Relaxed point defects in MgTa2N3 (P63/mcm)

Each is one defect in a periodic cell, named by the atoms that it adds and removes. Nearby atoms may have rearranged, and its site needn't be the most stable one. Unless it was free, the lattice is the bulk crystal's, which may come from another functional.

One interstitial Li atom (LiMg32N96Ta64, charge +1), relaxed in r2SCAN:
193
Lattice="13.0186 -4.5098 0 2.6037 13.5293 0 7.8112 4.5098 10.4452" pbc="T T T"
Mg 10.369 -2.98 0.007
Mg 7.811 -1.502 0.003
Mg 13.033 -1.502 0.018
Ta 5.228 0.002 0.001
Ta 10.417 0.006 0.005
Mg 7.818 1.506 0.004
Mg 13.015 1.505 0.004
Mg 5.229 3.021 0.005
Mg 10.417 3.006 0.004
Ta 7.82 4.509 0.001
Ta 13.021 4.505 0.006
Ta 2.607 4.559 0.005
Mg 5.218 6.002 0.001
Mg 10.414 6.008 0.003
Mg 2.601 7.529 0.002
Mg 7.819 7.51 0.001
Mg 12.974 7.49 0.007
Ta 5.213 8.971 0.004
Ta 10.409 9.017 0.007
Mg 2.619 10.524 0.018
Mg 7.83 10.508 0.003
Li 1.884 -0.002 0.549
N 13.905 -3.076 1.247
N 11.278 -1.486 1.248
N 6.072 7.523 1.249
N 13.884 9.019 1.237
N 3.49 12.096 1.246
N 3.501 0 1.271
N 8.702 -0.001 1.252
N 13.913 0.002 1.252
N 6.066 1.484 1.252
N 11.276 1.485 1.253
N 3.478 3.048 1.261
N 8.672 3.025 1.251
N 13.88 3.025 1.251
N 6.104 4.51 1.255
N 11.307 4.508 1.253
N 3.468 6.005 1.25
N 8.672 5.992 1.253
N 13.882 5.996 1.251
N 11.267 7.531 1.252
N 3.499 9.019 1.253
N 8.702 9.015 1.253
N 6.082 10.481 1.262
N 11.267 10.506 1.254
N 8.668 12.045 1.25
Ta 14.757 -1.515 2.62
Ta 6.96 0.001 2.616
Ta 12.168 -0.002 2.613
Ta 4.337 1.518 2.624
Ta 9.543 1.513 2.612
Ta 14.749 1.516 2.613
Ta 6.939 2.994 2.615
Ta 12.147 2.995 2.615
Ta 4.359 4.515 2.619
Ta 9.565 4.51 2.614
Ta 14.773 4.514 2.614
Ta 6.941 6.023 2.613
Ta 12.148 6.025 2.613
Ta 4.334 7.507 2.616
Ta 9.543 7.503 2.616
Ta 14.762 7.507 2.61
Ta 6.962 9.015 2.619
Ta 12.163 9.021 2.616
Ta 4.342 10.535 2.618
Ta 9.542 10.535 2.614
Ta 14.763 10.533 2.608
Ta 6.94 12.01 2.626
Ta 12.147 12.015 2.614
Ta 17.369 9.02 2.744
N 8.702 -0.001 3.976
N 13.91 0.002 3.976
N 6.07 1.485 3.979
N 11.276 1.484 3.976
N 16.481 1.488 3.978
N 3.467 3.026 3.983
N 8.675 3.02 3.976
N 13.88 3.025 3.975
N 6.096 4.51 3.979
N 11.307 4.51 3.977
N 16.514 4.51 3.977
N 8.674 5.997 3.977
N 13.88 5.996 3.975
N 6.067 7.532 3.978
N 11.276 7.532 3.977
N 16.475 7.515 4.003
N 8.703 9.019 3.978
N 13.911 9.02 3.973
N 6.071 10.502 3.984
N 11.274 10.506 3.977
N 16.474 10.523 4.003
N 8.674 12.042 3.979
N 13.88 12.041 3.974
N 6.108 13.529 4.01
Ta 10.417 -0.003 5.218
Ta 15.619 0.002 5.219
Mg 7.814 1.502 5.225
Mg 13.021 1.504 5.223
Mg 5.209 3.004 5.225
Mg 10.419 3.006 5.223
Mg 15.623 3.008 5.226
Ta 7.815 4.51 5.201
Ta 13.021 4.511 5.221
Mg 5.207 6.016 5.224
Mg 10.419 6.013 5.224
Mg 15.622 6.01 5.232
Mg 7.811 7.517 5.225
Mg 13.023 7.517 5.22
Mg 18.23 7.509 5.246
Ta 5.208 9.021 5.224
Ta 10.417 9.022 5.22
Ta 15.619 9.019 5.243
Mg 7.816 10.522 5.228
Mg 13.023 10.522 5.221
Mg 18.23 10.53 5.245
Mg 10.418 12.025 5.226
Mg 15.621 12.028 5.23
Ta 7.817 13.527 5.229
N 17.331 0 6.473
N 9.559 1.485 6.468
N 14.764 1.486 6.472
N 6.958 3.031 6.469
N 12.164 3.026 6.469
N 17.368 3.025 6.473
N 9.522 4.509 6.474
N 14.734 4.51 6.473
N 6.956 5.99 6.469
N 12.164 5.996 6.469
N 17.37 5.993 6.477
N 9.558 7.536 6.469
N 14.764 7.534 6.477
N 6.922 9.022 6.472
N 12.133 9.021 6.469
N 17.338 9.018 6.48
N 9.559 10.506 6.472
N 14.762 10.506 6.478
N 19.975 10.506 6.478
N 6.959 12.043 6.478
N 12.165 12.042 6.47
N 17.37 12.047 6.476
N 9.532 13.527 6.475
N 14.736 13.526 6.47
Ta 19.061 -0.001 7.82
Ta 11.294 1.505 7.822
Ta 16.493 1.513 7.834
Ta 8.693 2.993 7.829
Ta 13.896 2.993 7.834
Ta 19.098 3.006 7.833
Ta 11.278 4.509 7.833
Ta 16.477 4.51 7.837
Ta 8.693 6.026 7.827
Ta 13.897 6.027 7.833
Ta 19.104 6.026 7.839
Ta 11.292 7.513 7.824
Ta 16.499 7.503 7.841
Ta 8.665 9.021 7.831
Ta 13.874 9.019 7.837
Ta 19.082 9.016 7.839
Ta 11.294 10.534 7.833
Ta 16.499 10.533 7.839
Ta 8.687 12.014 7.839
Ta 13.898 12.012 7.836
Ta 19.097 12.016 7.838
Ta 11.271 13.526 7.83
Ta 16.478 13.526 7.835
Ta 8.685 15.034 7.833
N 14.767 1.485 9.199
N 19.93 1.524 9.183
N 12.181 3.017 9.189
N 17.364 3.031 9.196
N 9.521 4.51 9.195
N 14.735 4.512 9.203
N 19.943 4.51 9.199
N 12.181 6.003 9.191
N 17.371 5.996 9.204
N 14.768 7.535 9.2
N 19.974 7.535 9.202
N 9.548 7.563 9.182
N 12.131 9.025 9.197
N 17.34 9.018 9.201
N 9.557 10.514 9.201
N 14.768 10.503 9.201
N 19.969 10.499 9.2
N 12.162 12.035 9.199
N 17.37 12.043 9.199
N 9.528 13.532 9.198
N 14.735 13.522 9.196
N 19.931 13.53 9.195
N 12.153 14.986 9.183
N 9.514 16.517 9.181
Ta 20.62 0 10.317
Mg 10.511 6.219 10.366
Mg 13.117 16.33 10.365

One interstitial O atom (Mg16N48OTa32, charge -2), loosely relaxed in r2SCAN:
97
Lattice="10.4149 0 0 5.2074 9.0196 0 0 0 10.4452" pbc="T T T"
Ta 7.815 4.513 0.022
Mg 2.599 1.503 0.135
N 6.1 1.482 1.227
N 11.093 1.457 1.17
N 8.663 3.02 1.238
N 3.548 3.181 1.177
N 6.093 4.513 1.247
N 11.286 4.551 1.213
N 8.677 5.989 1.244
N 13.883 6.009 1.238
N 6.041 7.502 1.221
N 11.281 7.527 1.233
N 8.798 8.875 1.178
N 13.894 9.009 1.233
O 2.594 1.505 2.364
Ta 4.491 1.492 2.599
Ta 9.503 1.517 2.604
Ta 6.951 2.998 2.613
Ta 12.12 3.176 2.611
Ta 4.383 4.532 2.605
Ta 9.581 4.512 2.612
Ta 6.935 6.015 2.611
Ta 12.149 6.043 2.61
Ta 9.561 7.481 2.605
Ta 14.738 7.493 2.608
Ta 6.845 8.897 2.597
Ta 12.173 9.018 2.61
N 6.106 1.492 4.004
N 11.207 1.479 3.999
N 8.678 3.023 3.981
N 3.498 3.088 3.992
N 6.093 4.516 3.981
N 11.257 4.552 4.009
N 3.469 6.007 3.977
N 8.677 5.998 3.977
N 6.046 7.494 4.002
N 11.273 7.528 3.977
N 8.74 8.966 3.997
N 13.898 9.015 3.98
Ta 10.394 0.004 5.223
Mg 2.601 1.5 5.175
Mg 7.812 1.508 5.23
Mg 5.206 3.016 5.232
Mg 10.412 3.011 5.232
Ta 2.612 4.524 5.211
Ta 7.813 4.506 5.196
Mg 5.206 6.004 5.235
Mg 10.413 6.012 5.234
Mg 7.815 7.51 5.23
Mg 13.017 7.515 5.222
Ta 10.422 9.003 5.235
N 4.338 1.486 6.463
N 9.545 1.487 6.465
N 1.748 3.023 6.467
N 6.954 3.023 6.468
N 4.331 4.51 6.477
N 9.525 4.507 6.469
N 6.958 5.997 6.464
N 12.149 6.004 6.469
N 9.558 7.525 6.471
N 14.754 7.526 6.471
N 6.917 9.018 6.467
N 12.138 9.012 6.471
Ta 3.461 0.004 7.832
Ta 0.873 1.509 7.83
Ta 6.078 1.515 7.825
Ta 3.473 2.995 7.833
Ta 8.677 3.001 7.829
Ta 6.064 4.511 7.821
Ta 11.265 4.512 7.825
Ta 8.679 6.015 7.829
Ta 13.885 6.017 7.82
Ta 6.082 7.496 7.828
Ta 11.294 7.501 7.826
Ta 13.867 9.016 7.822
N 1.718 0.004 9.199
N 6.949 0.005 9.176
N 4.336 1.495 9.207
N 9.53 1.491 9.173
N 1.745 3.016 9.202
N 6.946 3.026 9.185
N 4.327 4.526 9.172
N 9.525 4.51 9.184
N 6.946 5.991 9.193
N 12.147 6.018 9.181
N 9.556 7.509 9.175
N 14.748 7.51 9.175
Ta 10.381 0.017 10.384
Mg 7.799 1.504 10.436
Mg 5.229 3.021 10.417
Mg 10.396 3.019 10.421
Ta 2.623 4.521 10.411
Mg 5.208 6.009 10.432
Mg 10.417 6.012 10.433
Mg 7.806 7.494 10.42
Mg 13.014 7.514 10.443
Ta 10.408 8.993 10.374

One interstitial O atom (Mg16N48OTa32, charge -1, atomic moments summing to 0.8 μB), loosely relaxed in r2SCAN:
97
Lattice="10.4149 0 0 5.2074 9.0196 0 0 0 10.4452" pbc="T T T"
Ta 7.812 4.512 0.016
Mg 13.014 7.516 0.001
Mg 2.601 1.502 0.12
N 6.096 1.482 1.227
N 11.096 1.469 1.172
N 8.658 3.021 1.24
N 3.541 3.181 1.17
N 6.096 4.516 1.246
N 11.291 4.541 1.221
N 8.675 5.989 1.244
N 13.88 6.009 1.238
N 6.043 7.51 1.223
N 11.281 7.526 1.236
N 8.8 8.873 1.173
N 13.894 9.012 1.237
O 2.599 1.503 2.373
Ta 6.963 0 2.609
Ta 4.49 1.491 2.6
Ta 9.507 1.517 2.603
Ta 6.946 2.997 2.612
Ta 12.101 3.153 2.605
Ta 4.367 4.534 2.606
Ta 9.562 4.515 2.611
Ta 6.932 6.017 2.611
Ta 12.142 6.037 2.608
Ta 9.559 7.483 2.606
Ta 14.738 7.493 2.609
Ta 6.851 8.897 2.601
N 6.101 1.487 4.001
N 11.201 1.473 3.999
N 8.671 3.02 3.98
N 3.49 3.091 3.998
N 6.093 4.514 3.978
N 11.275 4.541 3.999
N 8.675 5.998 3.976
N 13.879 6.003 3.977
N 6.047 7.501 4.001
N 11.274 7.529 3.978
N 8.744 8.963 4.001
N 13.901 9.016 3.979
Ta 10.391 0.009 5.237
Mg 2.602 1.502 5.174
Mg 7.809 1.506 5.228
Mg 5.209 3.013 5.23
Mg 10.411 3.011 5.229
Ta 2.621 4.524 5.235
Ta 7.812 4.509 5.198
Mg 5.208 6.009 5.23
Mg 10.414 6.01 5.228
Mg 7.814 7.511 5.229
Mg 13.017 7.515 5.215
Ta 10.417 9 5.243
N 1.71 0.001 6.468
N 4.341 1.486 6.463
N 9.547 1.488 6.467
N 1.748 3.023 6.468
N 6.955 3.026 6.469
N 4.331 4.512 6.476
N 9.523 4.508 6.469
N 6.956 5.997 6.464
N 12.152 6.005 6.468
N 9.56 7.525 6.472
N 14.757 7.526 6.472
N 12.138 9.014 6.473
Ta 3.46 0.002 7.831
Ta 0.876 1.51 7.83
Ta 6.08 1.513 7.826
Ta 3.474 2.99 7.832
Ta 8.681 2.999 7.829
Ta 6.068 4.512 7.824
Ta 11.269 4.51 7.825
Ta 8.682 6.016 7.826
Ta 13.888 6.024 7.821
Ta 6.083 7.499 7.83
Ta 11.296 7.499 7.824
Ta 13.87 9.016 7.821
N 1.716 0.006 9.199
N 6.945 0.001 9.175
N 4.338 1.492 9.204
N 9.534 1.49 9.175
N 1.747 3.016 9.199
N 6.951 3.026 9.186
N 4.328 4.525 9.17
N 9.524 4.511 9.185
N 6.95 5.993 9.192
N 12.151 6.018 9.181
N 9.561 7.512 9.172
N 14.751 7.517 9.176
Ta 10.383 0.018 10.389
Mg 7.802 1.503 10.437
Mg 5.227 3.019 10.417
Mg 10.395 3.019 10.419
Ta 2.628 4.523 10.396
Mg 5.208 6.014 10.435
Mg 10.418 6.013 10.436
Mg 7.808 7.496 10.419
Ta 10.408 8.995 10.379

One interstitial O atom (Mg32N96OTa64), relaxed in r2SCAN:
193
Lattice="13.0186 -4.5098 0 2.6037 13.5293 0 7.8112 4.5098 10.4452" pbc="T T T"
Ta 7.81 4.511 0.001
Ta 15.624 9.016 0.185
N 13.966 -2.87 1.173
N 11.255 -1.456 1.235
N 3.527 0.001 1.236
N 8.694 0.006 1.245
N 13.92 0.018 1.245
N 6.071 1.489 1.245
N 11.27 1.493 1.245
N 3.474 3.045 1.242
N 8.668 3.026 1.246
N 13.875 3.022 1.241
N 6.099 4.511 1.246
N 11.297 4.506 1.245
N 3.47 6 1.246
N 8.666 5.993 1.246
N 13.857 5.965 1.236
N 6.071 7.524 1.245
N 11.248 7.533 1.242
N 3.504 8.999 1.245
N 8.691 9.015 1.246
N 13.729 9.018 1.173
N 6.076 10.484 1.245
N 11.25 10.503 1.245
N 3.551 11.888 1.167
N 8.671 12.043 1.241
O 15.623 9.017 2.293
Ta 14.762 -1.493 2.598
Ta 6.957 0.004 2.61
Ta 12.164 0.024 2.607
Ta 4.356 1.529 2.607
Ta 9.537 1.521 2.609
Ta 14.753 1.517 2.608
Ta 6.942 3 2.613
Ta 12.14 2.997 2.61
Ta 4.36 4.517 2.611
Ta 9.552 4.508 2.613
Ta 14.767 4.486 2.607
Ta 6.939 6.021 2.612
Ta 12.12 6.012 2.607
Ta 14.668 7.369 2.598
Ta 4.339 7.497 2.611
Ta 9.531 7.501 2.611
Ta 6.959 9.01 2.611
Ta 12.138 9.018 2.598
Ta 4.346 10.512 2.597
Ta 9.536 10.53 2.608
Ta 14.671 10.668 2.596
Ta 6.957 12.003 2.607
Ta 12.123 12.027 2.607
Ta 4.51 13.53 2.598
N 8.694 0.006 3.974
N 13.914 0.006 3.971
N 6.07 1.49 3.977
N 11.269 1.492 3.974
N 16.484 1.486 3.977
N 3.467 3.032 3.974
N 8.666 3.028 3.977
N 13.875 3.02 3.976
N 6.103 4.51 3.981
N 11.297 4.507 3.977
N 16.516 4.502 3.973
N 8.664 5.989 3.981
N 13.858 5.966 3.986
N 6.069 7.527 3.978
N 11.262 7.533 3.974
N 16.496 7.507 3.99
N 8.696 9.017 3.977
N 13.878 9.016 3.987
N 6.069 10.496 3.973
N 11.264 10.501 3.971
N 16.497 10.529 3.987
N 8.673 12.043 3.976
N 13.86 12.071 3.983
N 6.13 13.53 3.986
Ta 10.407 0.013 5.238
Ta 15.629 0.003 5.227
Mg 7.81 1.511 5.223
Mg 13.021 1.502 5.217
Mg 5.21 3.01 5.226
Mg 10.408 3.01 5.223
Mg 15.624 3.004 5.22
Ta 7.81 4.512 5.249
Ta 13.009 4.497 5.238
Mg 5.211 6.012 5.227
Mg 10.409 6.012 5.226
Mg 15.632 6.005 5.225
Mg 7.81 7.512 5.227
Mg 13.007 7.519 5.225
Mg 18.228 7.503 5.226
Ta 5.212 9.012 5.225
Ta 10.408 9.016 5.227
Ta 15.624 9.016 5.221
Mg 7.811 10.52 5.22
Mg 13.009 10.518 5.222
Mg 18.229 10.534 5.225
Mg 10.415 12.022 5.217
Mg 15.631 12.031 5.222
Ta 7.826 13.531 5.238
N 17.34 0.001 6.468
N 9.552 1.494 6.465
N 14.763 1.488 6.465
N 6.951 3.018 6.48
N 12.157 3.017 6.467
N 17.369 3.024 6.47
N 9.533 4.509 6.48
N 14.736 4.508 6.467
N 6.95 6 6.481
N 12.159 5.996 6.468
N 17.372 5.988 6.476
N 9.555 7.533 6.468
N 14.764 7.531 6.463
N 6.923 9.019 6.47
N 12.126 9.02 6.471
N 17.34 9.018 6.463
N 9.555 10.507 6.465
N 14.764 10.506 6.461
N 19.972 10.507 6.468
N 6.954 12.041 6.467
N 12.159 12.04 6.46
N 17.37 12.048 6.471
N 9.534 13.528 6.467
N 14.738 13.529 6.46
Ta 19.088 -0.001 7.845
Ta 11.292 1.511 7.823
Ta 16.492 1.515 7.827
Ta 8.682 3 7.846
Ta 13.894 2.992 7.831
Ta 19.102 2.991 7.838
Ta 11.264 4.509 7.834
Ta 16.476 4.51 7.832
Ta 8.682 6.018 7.845
Ta 13.894 6.027 7.828
Ta 19.1 6.025 7.833
Ta 11.29 7.508 7.828
Ta 16.496 7.504 7.832
Ta 8.667 9.024 7.827
Ta 13.873 9.019 7.828
Ta 19.077 9.019 7.828
Ta 11.29 10.536 7.827
Ta 16.497 10.534 7.828
Ta 8.687 12.012 7.831
Ta 13.895 12.01 7.824
Ta 19.097 12.014 7.828
Ta 11.271 13.525 7.823
Ta 16.474 13.529 7.827
Ta 8.688 15.049 7.834
N 14.759 1.485 9.192
N 19.987 1.46 9.214
N 12.166 3.021 9.191
N 17.361 3.028 9.194
N 9.498 4.51 9.215
N 14.74 4.512 9.193
N 19.941 4.518 9.194
N 12.168 5.999 9.192
N 17.365 6.001 9.197
N 14.765 7.536 9.193
N 19.967 7.529 9.193
N 9.568 7.554 9.176
N 12.135 9.024 9.189
N 17.336 9.02 9.193
N 9.56 10.509 9.192
N 14.766 10.501 9.191
N 19.964 10.5 9.192
N 12.164 12.04 9.187
N 17.362 12.042 9.189
N 9.526 13.523 9.191
N 14.735 13.524 9.187
N 19.918 13.53 9.176
N 12.174 14.991 9.176
N 9.571 16.578 9.215
Mg 18.207 1.502 10.409
Mg 15.619 3.004 10.442
Mg 20.84 3.022 10.408
Ta 13.031 4.51 10.426
Ta 18.219 4.521 10.428
Mg 10.427 6.032 10.407
Mg 15.621 6.019 10.444
Mg 20.833 6.015 10.442
Mg 13.022 7.521 10.441
Mg 18.221 7.519 10.444
Ta 10.424 9.03 10.436
Ta 20.822 9.008 10.426
Mg 13.023 10.523 10.441
Mg 18.22 10.522 10.441
Mg 10.419 12.023 10.44
Mg 15.62 12.021 10.441
Mg 20.807 12.025 10.408
Ta 13.026 13.515 10.437
Ta 18.212 13.527 10.436
Mg 10.427 15.012 10.406
Mg 15.623 15.028 10.44
Mg 13.03 16.515 10.406

One interstitial Ni atom (Mg16N48NiTa32, charge +2), loosely relaxed in r2SCAN:
97
Lattice="10.4149 0 0 5.2074 9.0196 0 0 0 10.4452" pbc="T T T"
Mg 7.745 1.517 0.005
Mg 5.226 3.035 0.006
Mg 10.439 3.001 0.014
Ta 7.819 4.436 0.001
Mg 5.233 6.021 0.014
Mg 10.435 5.984 0.007
Mg 12.953 7.503 0.004
Ta 10.407 9.017 0.012
Ni 1.842 0.003 0.458
N 3.55 0.004 1.318
N 8.657 0.001 1.278
N 6.049 1.486 1.272
N 11.245 1.504 1.337
N 8.666 3.01 1.257
N 3.476 3.067 1.274
N 6.107 4.508 1.27
N 11.317 4.513 1.271
N 8.684 5.952 1.283
N 13.871 6.009 1.266
N 6.038 7.513 1.33
N 11.259 7.534 1.263
Ta 4.332 1.544 2.635
Ta 9.528 1.544 2.628
Ta 6.924 2.978 2.624
Ta 12.13 2.977 2.631
Ta 4.372 4.508 2.622
Ta 9.577 4.501 2.624
Ta 6.925 6.037 2.629
Ta 12.126 6.041 2.622
Ta 4.32 7.472 2.629
Ta 9.543 7.472 2.637
Ta 12.174 9.017 2.625
Ta 6.983 9.013 2.751
N 6.061 1.477 3.97
N 11.254 1.495 4.006
N 3.465 3.029 3.979
N 8.662 3.021 3.975
N 6.099 4.502 3.967
N 11.307 4.51 3.967
N 8.673 5.98 3.974
N 13.867 5.991 3.968
N 6.049 7.513 4.01
N 11.271 7.534 3.975
N 8.72 9.016 4.007
N 13.902 9.016 3.968
Ta 5.198 0 5.245
Mg 2.603 1.515 5.239
Mg 7.804 1.504 5.221
Mg 5.209 3.008 5.224
Mg 10.409 3.009 5.231
Ta 7.808 4.507 5.227
Ta 13.016 4.51 5.222
Mg 5.201 6.008 5.23
Mg 10.418 6.01 5.224
Mg 7.812 7.503 5.24
Mg 13.011 7.514 5.221
Ta 15.606 9.017 5.241
N 1.706 0 6.46
N 6.919 0 6.472
N 4.354 1.497 6.461
N 9.542 1.492 6.467
N 6.951 3.025 6.469
N 12.159 3.036 6.465
N 4.316 4.516 6.467
N 9.525 4.508 6.467
N 6.95 5.987 6.461
N 12.159 5.996 6.464
N 9.563 7.523 6.465
N 14.751 7.533 6.473
Ta 3.461 0.002 7.804
Ta 8.64 0.003 7.806
Ta 6.077 1.522 7.825
Ta 11.292 1.523 7.808
Ta 3.483 3.007 7.81
Ta 8.685 2.996 7.827
Ta 6.057 4.512 7.825
Ta 11.265 4.516 7.826
Ta 8.686 6.015 7.806
Ta 13.888 6.025 7.824
Ta 6.09 7.497 7.813
Ta 11.287 7.5 7.828
N 1.721 0.004 9.053
N 6.902 0.005 9.189
N 4.382 1.493 9.178
N 9.512 1.518 9.182
N 6.945 3.02 9.193
N 12.144 3.072 9.173
N 4.315 4.523 9.192
N 9.521 4.506 9.193
N 6.936 5.953 9.176
N 12.151 6.007 9.196
N 9.587 7.533 9.176
N 14.719 7.509 9.177
Ta 10.144 0.001 10.346
Mg 2.766 1.812 10.326
Mg 7.972 7.208 10.332
Ta 13.028 4.58 10.443

One interstitial Ni atom (Mg16N48NiTa32), loosely relaxed in r2SCAN:
97
Lattice="10.4149 0 0 5.2074 9.0196 0 0 0 10.4452" pbc="T T T"
Ta 5.199 0.001 0.021
Mg 7.751 1.512 0.004
Mg 5.227 3.035 0.006
Mg 10.44 2.998 0.012
Ta 7.817 4.436 0.02
Ta 13.025 4.588 0.014
Mg 5.233 6.021 0.01
Mg 10.433 5.985 0.005
Mg 12.956 7.508 0.004
Ni 1.863 0.012 0.451
N 8.674 2.997 1.249
N 6.052 1.489 1.26
N 11.247 1.523 1.315
N 3.482 3.066 1.267
N 6.101 4.507 1.258
N 11.311 4.513 1.258
N 8.688 5.954 1.27
N 13.879 6.018 1.256
N 6.036 7.497 1.306
N 11.26 7.529 1.254
N 8.763 9.015 1.312
N 13.852 9.018 1.27
Ta 4.334 1.528 2.634
Ta 9.536 1.519 2.631
Ta 6.934 2.995 2.624
Ta 12.144 3.005 2.633
Ta 4.35 4.519 2.624
Ta 9.557 4.499 2.625
Ta 6.933 6.023 2.629
Ta 12.137 6.029 2.621
Ta 9.545 7.495 2.639
Ta 14.748 7.507 2.632
Ta 12.14 9.018 2.63
Ta 1.737 0 2.742
N 3.497 0.001 4.013
N 8.674 0.001 3.982
N 6.06 1.487 3.984
N 11.26 1.51 4.015
N 3.468 3.03 3.989
N 8.666 3.015 3.987
N 6.094 4.506 3.979
N 11.3 4.515 3.98
N 8.671 5.986 3.985
N 13.871 6.002 3.981
N 6.055 7.508 4.017
N 11.269 7.529 3.989
Ta 5.197 0 5.235
Ta 10.398 -0.001 5.222
Mg 2.602 1.514 5.238
Mg 7.803 1.504 5.225
Mg 5.209 3.008 5.225
Mg 10.408 3.009 5.233
Ta 7.807 4.508 5.216
Ta 13.014 4.511 5.214
Mg 5.2 6.009 5.232
Mg 10.416 6.01 5.226
Mg 7.811 7.505 5.239
Mg 13.012 7.515 5.225
N 4.353 1.499 6.462
N 9.542 1.492 6.465
N 6.951 3.023 6.47
N 12.159 3.033 6.465
N 4.318 4.513 6.468
N 9.526 4.504 6.469
N 6.949 5.988 6.46
N 12.157 5.998 6.466
N 9.563 7.521 6.465
N 14.751 7.527 6.468
N 6.918 9.017 6.455
N 12.127 9.018 6.472
Ta 0.874 1.51 7.806
Ta 6.078 1.513 7.826
Ta 3.484 3.007 7.81
Ta 8.684 2.997 7.83
Ta 6.063 4.507 7.826
Ta 11.271 4.511 7.827
Ta 3.474 6.017 7.826
Ta 8.686 6.007 7.807
Ta 6.085 7.501 7.809
Ta 11.287 7.501 7.828
Ta 8.675 9.018 7.805
Ta 13.86 9.019 7.805
N 6.931 9.017 9.048
N 6.908 0 9.188
N 4.38 1.494 9.181
N 9.515 1.511 9.185
N 6.948 3.014 9.195
N 12.146 3.071 9.17
N 4.317 4.518 9.192
N 9.523 4.5 9.194
N 6.937 5.95 9.176
N 12.151 6.008 9.2
N 9.585 7.528 9.176
N 14.721 7.508 9.178
Mg 2.764 1.822 10.326
Mg 7.968 7.208 10.33
Ta 15.37 9.016 10.362

One interstitial Ni atom (Mg16N48NiTa32, charge +1, atomic moments summing to 0.7 μB), loosely relaxed in r2SCAN:
97
Lattice="10.4149 0 0 5.2074 9.0196 0 0 0 10.4452" pbc="T T T"
Mg 7.748 1.514 0.005
Mg 5.225 3.033 0.006
Mg 10.438 3 0.013
Ta 7.817 4.435 0.009
Ta 13.027 4.584 0.004
Mg 5.232 6.021 0.012
Mg 10.434 5.985 0.006
Mg 12.955 7.506 0.005
Ta 10.405 9.018 0.015
Ni 1.853 0.005 0.457
N 3.554 0 1.317
N 8.653 0 1.273
N 6.05 1.487 1.266
N 11.247 1.514 1.324
N 8.67 3.004 1.253
N 3.479 3.066 1.27
N 6.104 4.507 1.264
N 11.314 4.513 1.264
N 8.686 5.953 1.277
N 13.876 6.013 1.261
N 6.038 7.504 1.318
N 11.259 7.532 1.259
Ta 4.333 1.537 2.635
Ta 9.533 1.533 2.629
Ta 6.928 2.986 2.624
Ta 12.136 2.99 2.631
Ta 4.363 4.513 2.623
Ta 9.568 4.502 2.624
Ta 6.931 6.03 2.629
Ta 12.131 6.035 2.621
Ta 4.325 7.488 2.63
Ta 9.544 7.483 2.638
Ta 12.16 9.018 2.626
Ta 6.967 9.017 2.749
N 6.061 1.482 3.977
N 11.257 1.502 4.01
N 3.467 3.029 3.984
N 8.664 3.019 3.98
N 6.096 4.504 3.973
N 11.304 4.512 3.973
N 8.673 5.983 3.98
N 13.869 5.996 3.974
N 6.052 7.511 4.013
N 11.271 7.532 3.981
N 8.714 9.018 4.011
N 13.894 9.018 3.974
Ta 5.198 0 5.24
Mg 2.603 1.514 5.239
Mg 7.804 1.504 5.222
Mg 5.21 3.008 5.225
Mg 10.408 3.009 5.231
Ta 7.808 4.507 5.222
Ta 13.015 4.51 5.218
Mg 5.201 6.009 5.231
Mg 10.417 6.01 5.225
Mg 7.812 7.503 5.24
Mg 13.012 7.515 5.222
Ta 15.606 9.018 5.235
N 6.92 0 6.471
N 4.354 1.498 6.462
N 9.541 1.493 6.466
N 6.95 3.024 6.468
N 12.158 3.034 6.464
N 4.317 4.514 6.468
N 9.526 4.506 6.468
N 6.949 5.988 6.46
N 12.159 5.997 6.465
N 9.563 7.522 6.466
N 14.751 7.53 6.47
N 6.916 9.018 6.458
Ta 3.465 0 7.805
Ta 8.645 0 7.806
Ta 0.875 1.516 7.807
Ta 6.078 1.517 7.826
Ta 3.481 3.008 7.811
Ta 8.683 2.997 7.829
Ta 6.062 4.509 7.826
Ta 11.27 4.514 7.826
Ta 8.684 6.01 7.807
Ta 13.888 6.02 7.825
Ta 6.086 7.499 7.811
Ta 11.288 7.502 7.829
N 1.72 0.002 9.051
N 6.905 0.003 9.19
N 4.38 1.494 9.18
N 9.512 1.515 9.183
N 6.945 3.016 9.195
N 12.143 3.072 9.172
N 4.317 4.521 9.192
N 9.523 4.503 9.193
N 6.935 5.952 9.177
N 12.151 6.009 9.198
N 9.585 7.53 9.177
N 14.719 7.509 9.178
Mg 2.761 1.817 10.326
Mg 7.967 7.205 10.332
Ta 10.154 0 10.351
